Relaxed crystal structures

BaMgB2O5 (C2), relaxed in r2SCAN:
{"group": "C2", "cell": {"a": 6.406, "b": 9.218, "c": 4.036, "beta": 97.77}, "sites": [["Ba", "2a", 0, 0, 0], ["Mg", "2b", 0, 0.4033, 0.5], ["B", "4c", 0.1726, 0.6932, 0.3742], ["O", "2b", 0, 0.7618, 0.5], ["O", "4c", 0.198, 0.2793, 0.7798], ["O", "4c", 0.2068, 0.5486, 0.413]]}

BaThO3 (Pm-3m), relaxed in r2SCAN:
{"group": "Pm-3m", "cell": {"a": 4.575}, "sites": [["Ba", "1a", 0, 0, 0], ["Th", "1b", 0.5, 0.5, 0.5], ["O", "3c", 0, 0.5, 0.5]]}

RaBaZr2O6 (Fm-3m), relaxed in r2SCAN:
{"group": "Fm-3m", "cell": {"a": 8.451}, "sites": [["Ba", "4a", 0, 0, 0], ["Ra", "4b", 0.5, 0.5, 0.5], ["Zr", "8c", 0.25, 0.25, 0.25], ["O", "24d", 0, 0.25, 0.25]]}

BaZr(BO3)2 (R-3m), relaxed in r2SCAN:
{"group": "R-3m", "cell": {"a": 5.227, "c": 16.626}, "sites": [["Ba", "3a", 0, 0, 0], ["Zr", "3b", 0, 0, 0.5], ["B", "6c", 0, 0, 0.241], ["O", "18h", 0.151, -0.151, 0.2424]]}

BaHf(BO3)2 (R-3m), relaxed in r2SCAN:
{"group": "R-3m", "cell": {"a": 5.207, "c": 16.583}, "sites": [["Ba", "3a", 0, 0, 0], ["Hf", "3b", 0, 0, 0.5], ["B", "6c", 0, 0, 0.2404], ["O", "18h", 0.1515, -0.1515, 0.2419]]}

BaAlBO4 (F-43m), relaxed in r2SCAN:
{"group": "F-43m", "cell": {"a": 7.336}, "sites": [["Ba", "4b", 0.5, 0.5, 0.5], ["Al", "4a", 0, 0, 0], ["B", "4c", 0.25, 0.25, 0.25], ["O", "16e", 0.1352, 0.1352, 0.1352]]}
